Relaxed structures from a DFT study of the I2 stacking fault on (0001) in a random wurtzite Ga0.833Sc0.167N alloy

They can include metastable forms and reference structures, such as a clean host or a free molecule. Learned potentials proposed many of the starting structures, and made any amorphous part.

The alloy (Ga60N72Sc12), relaxed in r2SCAN:
144
Lattice="9.7253 -5.6149 0 0 11.2298 0 1.6209 -0.9358 15.665" pbc="T T T"
Sc 6.52 -1.857 0.221
Sc 3.223 9.34 0.226
Ga 8.116 -4.666 0.301
Ga 9.752 -1.846 0.323
Ga 1.582 1.009 0.306
Ga 4.843 0.988 0.312
Ga 8.128 0.964 0.343
Ga 3.238 3.732 0.309
Ga 6.449 3.708 0.298
Ga 9.714 3.727 0.295
Ga 1.648 6.504 0.312
Ga 4.871 6.465 0.307
N 8.108 -4.528 2.243
N 9.76 3.635 2.231
N 6.36 3.667 2.249
N 6.496 -1.809 2.311
N 9.718 -1.812 2.291
N 4.812 0.927 2.268
N 8.094 0.945 2.306
N 1.586 1.058 2.252
N 3.213 3.744 2.266
N 1.673 6.512 2.273
N 4.902 6.516 2.287
N 3.352 9.287 2.298
Sc 8.085 4.693 2.788
Ga 6.48 -3.667 2.896
Ga 9.711 -3.66 2.925
Sc 1.661 -0.928 2.91
Ga 4.883 -0.925 2.93
Ga 8.104 -0.909 2.944
Ga 6.427 1.836 2.9
Ga 9.78 1.809 2.883
Ga 3.217 1.898 2.907
Ga 4.813 4.646 2.906
Ga 1.623 4.67 2.923
Ga 3.288 7.444 2.922
N 9.871 1.796 4.84
N 9.708 -3.722 4.907
N 6.482 -3.599 4.856
N 4.843 -0.901 4.895
N 8.112 -0.898 4.917
N 3.18 1.842 4.872
N 6.388 1.829 4.854
N 1.611 4.64 4.89
N 4.768 4.614 4.866
N 8.177 4.719 4.854
N 3.283 7.464 4.901
N 1.635 10.277 4.994
Ga 9.75 -5.597 5.546
Ga 8.101 -2.76 5.541
Ga 4.856 -2.749 5.516
Ga 6.459 -0.001 5.531
Ga 9.759 -0.021 5.526
Ga 1.605 2.791 5.539
Ga 4.79 2.759 5.49
Sc 8.158 2.755 5.483
Ga 3.202 5.589 5.523
Sc 6.464 5.665 5.499
Ga 3.238 0.004 5.554
Ga 1.676 8.394 5.551
N 4.778 2.75 7.443
N 8.089 -2.79 7.531
N 4.855 -2.696 7.477
N 3.233 0.004 7.512
N 6.483 0.037 7.502
N 9.723 -0.004 7.496
N 1.592 2.778 7.526
N 8.205 2.751 7.545
N 3.162 5.576 7.485
N 9.73 5.601 7.509
N 1.65 8.403 7.526
N 6.516 5.672 7.562
Ga 9.717 -1.854 8.116
Ga 3.235 -1.84 8.144
Ga 6.459 -1.814 8.135
Ga 1.614 0.899 8.137
Ga 4.834 0.929 8.139
Ga 3.225 3.722 8.096
Ga 8.145 -4.676 8.155
Ga 8.121 0.912 8.155
Sc 6.489 3.702 8.179
Ga 9.766 3.728 8.16
Ga 1.593 6.538 8.158
Sc 4.826 6.605 8.241
N 3.378 3.797 10.043
N 6.378 -1.79 10.096
N 9.72 -1.785 10.054
N 1.617 0.819 10.083
N 8.085 0.943 10.113
N 4.837 0.962 10.109
N 9.732 3.704 10.123
N 8.142 6.454 10.105
N 1.624 6.563 10.148
N 3.231 9.36 10.112
N 6.515 3.695 10.234
N 4.9 6.589 10.351
Ga 9.689 0.021 10.734
Ga 6.45 0.05 10.744
Sc 1.666 2.809 10.69
Sc 8.069 -2.798 10.759
Ga 4.83 -2.72 10.815
Ga 3.244 -0.011 10.751
Ga 4.886 2.806 10.788
Ga 8.139 2.781 10.794
Ga 9.746 5.547 10.763
Ga 3.244 5.593 10.756
Ga 6.553 5.553 10.785
Ga 1.628 8.448 10.756
N 9.757 -5.624 12.731
N 9.596 -0.071 12.675
N 6.463 0.049 12.704
N 3.237 0.063 12.714
N 4.871 2.793 12.742
N 3.199 5.47 12.68
N 6.636 5.505 12.713
N 1.626 8.534 12.708
N 4.837 -2.66 12.773
N 1.612 2.788 12.767
N 8.152 2.769 12.758
N 8.09 -2.836 12.865
Sc 4.903 6.505 13.208
Sc 1.573 6.537 13.322
Ga 9.74 -1.878 13.379
Ga 3.201 -1.767 13.376
Ga 6.478 -1.786 13.364
Ga 1.616 0.945 13.373
Ga 4.854 0.945 13.369
Ga 8.077 0.914 13.373
Ga 3.242 3.678 13.394
Ga 6.52 3.684 13.366
Ga 9.726 3.762 13.396
Ga 8.146 6.487 13.387
N 3.125 -1.774 15.334
N 9.853 -1.783 15.32
N 6.477 -1.741 15.287
N 8.116 0.926 15.338
N 1.594 0.978 15.329
N 4.843 0.952 15.328
N 3.26 3.715 15.345
N 6.476 3.681 15.325
N 4.887 6.414 15.297
N 8.097 6.422 15.322
N 9.705 3.73 15.388
N 1.652 6.545 15.396

The alloy (Ga60N72Sc12), relaxed in r2SCAN:
144
Lattice="9.7253 -5.6149 0 0 11.2298 0 -1.6209 -0.9358 15.6706" pbc="T T T"
Sc 3.224 -1.877 0.197
Sc 6.519 -1.866 0.243
Ga 8.107 -4.685 0.304
Ga 1.581 1.013 0.29
Ga 4.856 0.991 0.322
Ga 8.137 0.955 0.324
Ga 3.243 3.739 0.312
Ga 6.462 3.709 0.283
Ga 0.022 3.76 0.305
Ga 1.638 6.513 0.321
Ga 4.867 6.475 0.289
Ga -0.026 9.348 0.306
N 1.59 1.072 2.228
N 6.379 3.658 2.225
N 0.003 9.263 2.249
N 8.092 -4.572 2.252
N 3.351 -1.898 2.262
N 6.489 -1.848 2.342
N 4.843 0.937 2.292
N 8.116 0.912 2.278
N -0.015 3.781 2.266
N 3.228 3.764 2.28
N 1.652 6.533 2.294
N 4.883 6.539 2.262
Ga 6.467 -3.71 2.928
Sc 1.65 -0.907 2.886
Ga 4.888 -0.925 2.946
Ga 8.105 -0.938 2.935
Ga 6.497 1.826 2.888
Ga -0.028 1.935 2.902
Ga 3.218 1.902 2.893
Ga 1.6 4.668 2.905
Ga 4.855 4.676 2.871
Sc 8.06 4.67 2.883
Ga 0.019 7.437 2.915
Ga 3.277 7.498 2.887
N 6.624 1.799 4.841
N 4.949 4.718 4.819
N 6.466 -3.732 4.909
N 8.099 -0.967 4.9
N 4.866 -0.892 4.923
N -0.064 1.846 4.87
N 3.148 1.835 4.85
N 1.529 4.617 4.864
N 0.041 7.47 4.895
N 3.247 7.625 4.852
N 1.6 -0.904 4.966
N 8.12 4.66 4.974
Ga 4.861 -2.759 5.54
Ga 8.084 -2.821 5.537
Ga 6.517 -0.017 5.529
Ga 1.546 2.762 5.489
Sc 4.916 2.762 5.476
Ga 8.16 2.782 5.548
Ga -0.034 5.593 5.524
Ga 6.511 5.627 5.538
Sc 3.234 5.658 5.48
Ga 1.621 8.47 5.533
Ga -0.014 0.007 5.563
Ga 3.221 0.008 5.552
N 1.534 2.748 7.441
N 4.848 -2.789 7.532
N 8.073 -2.836 7.525
N -0.017 0.006 7.522
N 3.245 0.042 7.518
N 6.483 -0.002 7.498
N 4.964 2.753 7.539
N 8.136 2.789 7.523
N -0.075 5.577 7.487
N 6.487 5.596 7.501
N 3.283 5.661 7.544
N 1.616 8.521 7.493
Ga 8.092 -4.715 8.139
Ga 6.475 -1.853 8.117
Ga 3.218 -1.813 8.141
Ga 1.588 0.929 8.144
Ga -0.019 3.721 8.095
Ga 4.903 6.55 8.148
Ga -0.004 9.389 8.147
Ga 4.884 0.916 8.16
Ga 8.08 0.924 8.157
Sc 3.247 3.697 8.177
Ga 6.525 3.726 8.158
Sc 1.595 6.593 8.243
N 0.135 3.796 10.043
N 8.098 -4.794 10.086
N 3.134 -1.788 10.1
N 6.479 -1.784 10.054
N 4.844 0.944 10.116
N 8.108 0.948 10.146
N 1.593 0.963 10.113
N 6.49 3.703 10.12
N 4.898 6.45 10.099
N -0.01 9.361 10.115
N 3.271 3.695 10.234
N 1.659 6.588 10.355
Sc 8.149 -2.805 10.695
Ga 6.449 0.022 10.735
Ga 3.208 0.052 10.745
Sc 4.826 -2.8 10.752
Ga 0.001 -0.01 10.754
Ga 1.642 2.807 10.792
Ga 4.896 2.782 10.794
Ga 8.111 2.833 10.754
Ga 6.502 5.547 10.76
Ga 0.001 5.592 10.756
Ga 3.311 5.551 10.788
Ga 1.588 8.51 10.82
N 6.357 -0.073 12.676
N -0.004 0.064 12.719
N 3.221 0.05 12.705
N 1.629 2.794 12.747
N 8.11 2.918 12.703
N -0.045 5.47 12.681
N 3.394 5.505 12.716
N 6.513 5.606 12.725
N 8.097 -2.827 12.773
N 4.909 2.768 12.756
N 1.596 8.571 12.783
N 4.846 -2.838 12.855
Sc 1.659 6.503 13.208
Sc 8.057 0.924 13.324
Ga 8.095 -4.673 13.373
Ga 6.493 -1.882 13.377
Ga 3.243 -1.784 13.367
Ga 1.615 0.947 13.375
Ga 4.837 0.913 13.373
Ga 0.001 3.68 13.401
Ga 3.279 3.684 13.368
Ga 6.485 3.763 13.388
Ga 4.906 6.489 13.387
Ga -0.046 9.462 13.378
N 8.068 -4.646 15.328
N 6.603 -1.794 15.315
N 3.251 -1.736 15.292
N 4.881 0.924 15.336
N 1.61 0.955 15.338
N 3.239 3.684 15.328
N 1.634 6.416 15.299
N 4.857 6.425 15.32
N -0.127 9.457 15.338
N 0.018 3.719 15.357
N 6.464 3.728 15.368
N -1.589 6.553 15.398

The alloy (Ga60N72Sc12), relaxed in r2SCAN:
144
Lattice="9.7253 -5.6149 0 0 11.2298 0 0 1.8716 15.6669" pbc="T T T"
Sc 6.518 -1.861 0.222
Sc 3.224 9.344 0.234
Ga 1.59 1.008 0.306
Ga 4.851 1.001 0.313
Ga 8.121 0.963 0.341
Ga 3.235 3.738 0.305
Ga 6.452 3.713 0.298
Ga 9.715 3.724 0.291
Ga 0.022 3.763 0.318
Ga 1.626 6.506 0.31
Ga 4.865 6.465 0.302
Ga 8.123 6.547 0.295
N 8.126 6.662 2.234
N 0.048 9.243 2.226
N 6.493 -1.828 2.315
N 9.706 -1.829 2.285
N 8.079 0.935 2.303
N 4.835 0.958 2.271
N 1.611 1.059 2.253
N 6.366 3.678 2.25
N 3.207 3.762 2.261
N 1.627 6.516 2.273
N 4.885 6.521 2.278
N 3.361 9.296 2.309
Sc 8.106 4.658 2.818
Ga 9.722 -3.679 2.916
Ga 4.896 -0.892 2.915
Ga 8.097 -0.92 2.945
Ga 3.235 1.921 2.908
Ga 6.452 1.858 2.928
Ga 1.601 4.672 2.914
Ga 4.811 4.656 2.9
Ga 0.008 7.428 2.909
Ga 3.248 7.434 2.9
Ga 6.497 7.525 2.87
Sc 1.668 10.305 2.918
N 6.565 7.522 4.822
N 8.098 -0.917 4.919
N 4.87 -0.774 4.872
N 9.717 1.832 4.885
N 0.013 1.861 4.892
N 3.221 1.9 4.875
N 6.487 1.905 4.903
N 1.563 4.647 4.874
N 4.769 4.635 4.855
N 8.237 4.615 4.889
N 3.151 7.416 4.866
N 1.662 10.287 5.004
Ga 8.134 -2.797 5.514
Ga 6.492 0.049 5.549
Ga 9.715 -0.017 5.543
Ga 1.61 2.805 5.521
Ga 4.838 2.805 5.522
Ga 8.135 2.785 5.529
Ga 3.168 5.565 5.493
Sc 6.523 5.575 5.506
Ga 1.585 8.391 5.539
Sc 4.852 8.475 5.471
Ga 3.25 0.068 5.55
Ga 0.045 11.224 5.569
N 3.153 5.552 7.445
N 8.113 -2.832 7.484
N 6.476 0.019 7.537
N 9.697 -0.032 7.528
N 3.248 0.122 7.501
N 1.606 2.802 7.487
N 4.863 2.843 7.496
N 8.1 2.8 7.499
N 1.54 8.374 7.499
N 4.901 8.477 7.536
N 0.024 11.23 7.539
N 6.572 5.567 7.565
Ga 6.528 -1.874 8.141
Ga 9.717 -1.915 8.126
Ga 4.851 0.998 8.147
Ga 8.101 0.952 8.122
Ga 3.208 3.729 8.13
Ga 1.602 6.523 8.104
Ga 1.618 0.971 8.151
Ga 6.498 3.721 8.156
Ga 9.696 3.736 8.154
Sc 4.856 6.514 8.183
Ga 8.139 6.539 8.17
Sc 3.212 9.412 8.231
N 1.755 6.601 10.049
N 6.522 -1.972 10.095
N 9.721 -1.992 10.074
N 1.613 0.94 10.116
N 4.764 1.019 10.105
N 8.101 1.022 10.059
N 6.463 3.75 10.113
N 3.215 3.766 10.103
N 8.11 6.513 10.129
N 0.003 9.373 10.145
N 4.89 6.505 10.238
N 3.281 9.396 10.341
Ga 8.068 2.829 10.733
Ga 4.829 2.859 10.747
Sc 0.045 5.611 10.691
Ga 8.125 -2.874 10.762
Sc 6.451 0.005 10.762
Ga 3.212 0.086 10.814
Ga 1.623 2.797 10.751
Ga 3.263 5.611 10.789
Ga 6.515 5.589 10.792
Ga 1.625 8.401 10.752
Ga 4.931 8.363 10.786
Ga 0.008 11.257 10.755
N 8.136 -2.815 12.73
N 7.974 2.735 12.674
N 1.617 2.871 12.714
N 4.841 2.858 12.706
N 3.249 5.6 12.743
N 1.58 8.279 12.677
N 5.013 8.315 12.715
N 0.008 11.342 12.706
N 9.715 -0.021 12.768
N 3.218 0.146 12.774
N 6.529 5.577 12.755
N 6.467 -0.03 12.87
Sc 3.28 9.313 13.217
Sc 9.676 3.73 13.316
Ga 6.525 -1.937 13.392
Ga 9.722 -1.865 13.375
Ga 8.118 0.929 13.38
Ga 1.582 1.04 13.376
Ga 4.857 1.023 13.37
Ga 6.457 3.723 13.372
Ga 3.233 3.754 13.372
Ga 1.62 6.487 13.392
Ga 4.899 6.492 13.364
Ga 8.106 6.568 13.39
N 9.703 -1.836 15.329
N 1.507 1.033 15.334
N 8.228 1.022 15.32
N 4.857 1.072 15.296
N 6.497 3.74 15.334
N 3.226 3.763 15.329
N 1.633 6.524 15.344
N 4.856 6.49 15.324
N 3.254 9.224 15.306
N 6.479 9.224 15.327
N 8.088 6.53 15.377
N 0.02 9.353 15.388

The alloy (Ga60N72Sc12), relaxed in r2SCAN:
144
Lattice="9.7253 -5.6149 0 0 11.2298 0 -1.6209 0.9358 15.6653" pbc="T T T"
Sc 6.518 -1.861 0.219
Sc 3.216 9.35 0.219
Ga 8.124 -4.677 0.298
Ga 1.588 1.006 0.303
Ga 4.846 0.988 0.315
Ga 8.129 0.964 0.33
Ga 3.237 3.732 0.31
Ga 6.456 3.707 0.311
Ga 0.03 3.766 0.315
Ga 1.63 6.511 0.317
Ga 4.868 6.468 0.328
Ga -0.016 9.347 0.292
N 8.138 -4.544 2.234
N 1.607 1.055 2.246
N 0.029 9.264 2.228
N 3.349 -1.918 2.281
N 6.509 -1.825 2.311
N 4.828 0.917 2.273
N 8.095 0.93 2.282
N 3.211 3.745 2.266
N 6.372 3.657 2.276
N 0.003 3.797 2.278
N 1.63 6.53 2.284
N 4.892 6.529 2.326
Sc 8.09 4.696 2.826
Ga 6.527 -3.681 2.892
Sc 1.658 -0.922 2.923
Ga 4.895 -0.943 2.929
Ga 8.12 -0.919 2.932
Ga 6.452 1.805 2.906
Ga 3.237 1.893 2.906
Ga 0.013 1.954 2.916
Ga 4.809 4.638 2.9
Ga 1.62 4.681 2.919
Ga -0.002 7.452 2.902
Ga 3.24 7.478 2.898
N 6.617 -3.668 4.837
N 4.763 4.605 4.844
N 4.871 -0.962 4.895
N 8.145 -0.924 4.896
N 6.472 1.728 4.853
N 3.23 1.827 4.867
N 0.044 1.903 4.886
N 1.607 4.677 4.88
N 8.175 4.742 4.89
N -0.037 7.506 4.871
N 3.128 7.553 4.856
N 1.622 -0.926 5.005
Sc 4.877 6.59 5.415
Ga 8.164 -4.64 5.516
Ga 3.248 -1.852 5.549
Ga 6.529 -1.841 5.511
Ga 1.616 0.943 5.55
Ga 4.841 0.892 5.513
Ga 8.112 0.919 5.519
Ga 0.01 3.75 5.529
Ga 3.19 3.682 5.501
Sc 6.485 3.693 5.507
Ga 1.573 6.561 5.479
Ga -0.004 9.37 5.554
N 1.561 6.539 7.427
N 8.111 -4.67 7.486
N 3.339 -1.83 7.512
N 6.526 -1.848 7.487
N 1.595 0.928 7.511
N 4.857 0.933 7.481
N 8.097 0.954 7.492
N 3.22 3.612 7.457
N -0.007 3.735 7.497
N 4.954 6.589 7.494
N -0.098 9.395 7.519
N 6.453 3.734 7.597
Ga 4.934 -2.795 8.131
Ga 8.108 -2.824 8.119
Ga -0.027 0.016 8.139
Ga 3.236 0.033 8.132
Ga 6.48 0.02 8.095
Ga 1.592 2.781 8.142
Ga 4.841 2.774 8.148
Ga -0.008 5.613 8.092
Sc 3.258 5.572 8.122
Ga 8.069 2.81 8.185
Ga 6.512 5.619 8.157
Sc 1.617 8.455 8.202
N 6.466 0.076 10.043
N 0.115 5.663 10.045
N 8.096 -2.906 10.076
N 3.143 0.075 10.098
N 1.588 2.833 10.11
N 4.824 2.818 10.11
N 6.485 5.583 10.124
N 4.897 8.341 10.095
N -0.017 11.233 10.11
N 8.106 2.812 10.17
N 3.269 5.576 10.197
N 1.662 8.449 10.326
Sc 8.138 -0.929 10.723
Ga -0.007 1.864 10.747
Ga 3.198 1.918 10.747
Ga 6.433 1.889 10.726
Ga 1.585 -0.859 10.803
Sc 4.824 -0.927 10.792
Ga 1.644 4.685 10.775
Ga 4.887 4.658 10.788
Ga 8.104 4.706 10.758
Ga 3.316 7.424 10.783
Ga 6.499 7.428 10.757
Ga 0.01 7.463 10.757
N 6.512 -3.748 12.73
N 6.345 1.797 12.671
N -0.008 1.936 12.711
N 3.215 1.918 12.706
N 1.632 4.668 12.737
N 8.104 4.792 12.706
N -0.036 7.344 12.683
N 3.394 7.374 12.712
N 8.095 -0.952 12.789
N 1.591 -0.795 12.768
N 4.902 4.642 12.752
N 4.844 -0.969 12.891
Sc 1.663 8.374 13.222
Sc 8.053 2.793 13.307
Ga 8.099 -2.802 13.377
Ga 6.494 -0.004 13.389
Ga -0.045 0.104 13.368
Ga 3.228 0.086 13.368
Ga 1.61 2.819 13.366
Ga 4.83 2.787 13.371
Ga 0.006 5.554 13.398
Ga 3.277 5.557 13.375
Ga 6.479 5.634 13.39
Ga 4.902 8.351 13.399
N 8.082 -2.769 15.328
N -0.122 0.1 15.324
N 3.234 0.132 15.289
N 6.61 0.086 15.322
N 1.605 2.825 15.326
N 4.873 2.801 15.337
N 0.02 5.592 15.348
N 3.239 5.555 15.341
N 1.642 8.284 15.314
N 4.855 8.285 15.335
N 8.131 2.809 15.382
N 6.46 5.598 15.378

The alloy (Ga60N72Sc12), relaxed in r2SCAN:
144
Lattice="9.7253 -5.6149 0 0 11.2298 0 0 -1.8716 15.6626" pbc="T T T"
Sc 6.519 -1.862 0.221
Sc 3.218 9.345 0.211
Ga 8.125 -4.673 0.299
Ga 1.589 1.01 0.304
Ga 4.846 0.988 0.319
Ga 8.128 0.963 0.334
Ga 3.236 3.734 0.314
Ga 6.457 3.707 0.321
Ga 9.712 3.73 0.293
Ga 0.03 3.768 0.317
Ga 1.631 6.512 0.316
Ga 4.867 6.47 0.325
N 8.139 -4.535 2.234
N 1.609 1.063 2.248
N 0.033 9.258 2.227
N 3.346 -1.931 2.273
N 6.506 -1.832 2.314
N 4.824 0.913 2.279
N 8.092 0.927 2.286
N 6.376 3.657 2.292
N 0.002 3.801 2.279
N 3.21 3.751 2.272
N 1.628 6.533 2.28
N 4.89 6.531 2.318
Sc 8.104 4.704 2.812
Ga 6.52 -3.689 2.898
Ga 4.887 -0.955 2.923
Sc 1.661 -0.919 2.907
Ga 8.114 -0.922 2.935
Ga 6.449 1.798 2.91
Ga 9.722 1.832 2.906
Ga 3.238 1.899 2.913
Ga 0.015 1.961 2.918
Ga 4.81 4.648 2.901
Ga 1.615 4.691 2.919
Ga 3.238 7.47 2.906
N 6.607 -3.686 4.847
N 4.772 4.625 4.843
N 4.851 -0.989 4.884
N 8.13 -0.933 4.899
N 6.465 1.717 4.86
N 3.236 1.847 4.878
N 0.051 1.917 4.889
N 9.679 1.884 4.876
N 1.595 4.7 4.878
N 8.217 4.757 4.873
N 3.12 7.536 4.867
N 1.629 -0.914 4.982
Sc 6.52 3.708 5.449
Ga 8.179 -4.633 5.518
Ga 3.221 -1.868 5.544
Ga 6.51 -1.853 5.507
Ga 1.624 0.949 5.546
Ga 4.836 0.861 5.501
Ga 8.102 0.906 5.529
Ga 3.185 3.722 5.489
Ga 0.008 3.764 5.529
Ga 1.559 6.568 5.516
Sc 4.867 6.589 5.466
Ga 0.023 9.364 5.539
N 3.175 3.731 7.435
N 8.146 -4.655 7.495
N 3.226 -1.896 7.51
N 6.487 -1.873 7.479
N 9.719 -1.852 7.496
N 4.841 0.805 7.456
N 1.609 0.932 7.512
N 8.077 0.932 7.505
N 9.722 3.734 7.502
N 6.562 3.773 7.52
N 1.523 6.598 7.485
N 4.944 6.593 7.56
Ga 4.866 -2.769 8.149
Ga 8.103 -2.787 8.1
Ga 0 -0.026 8.122
Ga 3.214 -0.033 8.135
Ga 6.473 -0.027 8.12
Ga 9.687 0.011 8.147
Ga 1.607 2.806 8.103
Sc 4.866 2.758 8.136
Ga 6.551 5.623 8.144
Ga 1.597 8.436 8.138
Ga 8.126 2.799 8.154
Sc 3.221 5.648 8.219
N 8.089 -2.731 10.046
N 9.719 -5.72 10.077
N 4.771 -2.722 10.111
N 3.212 0.026 10.106
N 6.456 0.019 10.089
N 9.723 0.012 10.141
N 8.107 2.762 10.118
N 1.732 2.857 10.053
N 6.524 5.528 10.107
N 1.61 8.423 10.109
N 4.887 2.767 10.208
N 3.279 5.643 10.342
Ga 1.619 -0.946 10.746
Ga 4.828 -0.879 10.743
Ga 8.057 -0.916 10.717
Sc 0.033 1.873 10.723
Sc 6.448 -3.736 10.794
Ga 6.508 1.85 10.79
Ga 3.261 1.877 10.779
Ga 4.938 4.617 10.788
Ga 8.124 4.61 10.757
Ga 1.621 4.659 10.756
Ga 0.004 7.511 10.754
Ga 3.212 7.568 10.808
N 7.966 -1.009 12.665
N 1.616 -0.872 12.71
N 4.841 -0.884 12.704
N 3.252 1.861 12.74
N 1.575 4.537 12.68
N 5.015 4.566 12.716
N 8.135 4.669 12.73
N 0.002 7.599 12.704
N 9.716 -3.762 12.788
N 6.524 1.834 12.754
N 3.216 7.631 12.772
N 6.467 -3.776 12.892
Sc 3.281 5.566 13.21
Sc 9.67 -0.013 13.309
Ga 9.721 -5.611 13.375
Ga 8.116 -2.81 13.386
Ga 4.853 -2.718 13.366
Ga 3.233 0.013 13.367
Ga 6.453 -0.02 13.374
Ga 1.625 2.747 13.398
Ga 4.899 2.748 13.377
Ga 8.101 2.824 13.392
Ga 6.525 5.543 13.397
Ga 1.577 8.528 13.368
N 9.704 -5.575 15.326
N 4.858 -2.673 15.288
N 8.231 -2.72 15.32
N 3.228 0.02 15.327
N 6.494 -0.005 15.341
N 4.861 2.746 15.344
N 1.641 2.785 15.347
N 3.262 5.474 15.303
N 6.476 5.479 15.332
N 1.499 8.524 15.325
N 8.082 2.791 15.383
N 0.024 5.615 15.382

The alloy (Ga60N72Sc12), relaxed in r2SCAN:
144
Lattice="9.7253 -5.6149 0 0 11.2298 0 1.6209 0.9358 15.6614" pbc="T T T"
Sc 6.517 -1.861 0.235
Sc 3.219 9.348 0.212
Ga 1.59 1.009 0.302
Ga 4.843 0.985 0.32
Ga 8.13 0.963 0.332
Ga 3.235 3.732 0.31
Ga 6.458 3.706 0.318
Ga 9.706 3.73 0.297
Ga 0.032 3.768 0.314
Ga 1.628 6.511 0.316
Ga 4.867 6.469 0.329
Ga 8.123 6.553 0.306
N 1.614 1.064 2.244
N 9.747 3.646 2.233
N 8.137 6.69 2.244
N 6.505 -1.827 2.327
N 9.735 -1.811 2.275
N 4.82 0.912 2.28
N 8.098 0.928 2.283
N 3.208 3.748 2.265
N 6.377 3.654 2.286
N 1.627 6.532 2.28
N 4.89 6.531 2.329
N 3.351 9.311 2.273
Sc 8.093 4.699 2.839
Ga 9.746 -3.651 2.908
Ga 4.888 -0.948 2.947
Ga 8.123 -0.921 2.931
Ga 6.451 1.792 2.898
Ga 9.725 1.834 2.912
Ga 3.239 1.902 2.918
Ga 4.808 4.637 2.893
Ga 1.623 4.69 2.926
Ga 3.231 7.482 2.893
Ga 6.522 7.546 2.908
Sc 1.657 10.313 2.901
N 6.467 1.69 4.839
N 4.763 4.601 4.828
N 3.105 7.563 4.844
N 9.784 -3.694 4.869
N 4.852 -0.977 4.921
N 8.151 -0.933 4.888
N 3.235 1.851 4.887
N 9.69 1.884 4.888
N 1.614 4.698 4.892
N 8.179 4.737 4.91
N 6.603 7.55 4.861
N 1.607 10.324 4.972
Sc 4.834 6.578 5.405
Ga 9.747 -1.855 5.527
Ga 6.536 -1.842 5.518
Ga 4.834 0.884 5.523
Ga 8.109 0.903 5.516
Ga 1.62 0.952 5.539
Ga 3.195 3.714 5.523
Sc 6.479 3.657 5.463
Ga 1.579 6.572 5.514
Ga 8.189 6.603 5.502
Ga 3.2 9.377 5.55
Ga 9.737 3.752 5.556
N 6.583 -1.816 7.487
N 9.769 -1.844 7.496
N 1.625 0.948 7.499
N 4.834 0.917 7.491
N 8.11 0.938 7.484
N 6.467 3.618 7.534
N 3.228 3.729 7.495
N 9.702 3.735 7.527
N 4.824 6.546 7.475
N 1.616 6.568 7.488
N 8.214 6.61 7.454
N 3.158 9.399 7.516
Ga 8.173 -2.789 8.115
Ga 3.214 0.017 8.139
Ga 6.482 0.04 8.12
Ga 9.727 0.022 8.101
Ga 1.62 2.791 8.13
Ga 4.829 2.773 8.148
Ga 3.237 5.611 8.096
Sc 6.526 5.587 8.142
Ga 9.753 5.616 8.131
Ga 8.103 2.777 8.153
Ga 1.589 8.428 8.156
Sc 4.872 8.468 8.214
N 9.707 0.072 10.047
N 3.349 5.657 10.05
N 8.131 -2.898 10.081
N 3.223 0.003 10.109
N 6.383 0.075 10.089
N 1.608 2.704 10.083
N 4.822 2.824 10.116
N 8.082 2.814 10.112
N 9.718 5.573 10.103
N 1.619 8.429 10.148
N 6.514 5.575 10.213
N 4.904 8.453 10.339
Ga 9.734 -3.81 10.749
Ga 6.444 1.919 10.74
Ga 9.683 1.884 10.729
Sc 1.651 4.68 10.728
Ga 3.248 7.464 10.748
Ga 1.616 10.319 10.748
Ga 4.825 -0.854 10.806
Sc 8.062 -0.934 10.784
Ga 3.23 1.86 10.754
Ga 4.884 4.682 10.772
Ga 8.129 4.651 10.795
Ga 6.555 7.423 10.79
N 9.75 -3.751 12.724
N 9.59 1.795 12.674
N 3.232 1.934 12.715
N 6.461 1.918 12.701
N 4.874 4.667 12.735
N 3.201 7.343 12.675
N 6.635 7.374 12.718
N 1.618 10.408 12.699
N 4.833 -0.792 12.77
N 8.145 4.64 12.757
N 1.61 4.66 12.792
N 8.086 -0.971 12.882
Sc 4.901 8.373 13.213
Sc 1.569 8.41 13.305
Ga 8.144 -2.877 13.4
Ga 9.734 -0.007 13.389
Ga 3.194 0.103 13.369
Ga 6.474 0.086 13.365
Ga 1.612 2.81 13.376
Ga 4.853 2.818 13.362
Ga 8.073 2.784 13.373
Ga 3.247 5.553 13.393
Ga 6.519 5.555 13.376
Ga 9.72 5.634 13.39
N 3.117 0.099 15.327
N 6.481 0.132 15.285
N 9.849 0.084 15.323
N 1.596 2.845 15.328
N 4.849 2.825 15.321
N 8.113 2.8 15.34
N 3.263 5.593 15.342
N 6.482 5.554 15.344
N 4.883 8.282 15.308
N 8.097 8.288 15.336
N 9.701 5.599 15.379
N 1.646 8.425 15.378
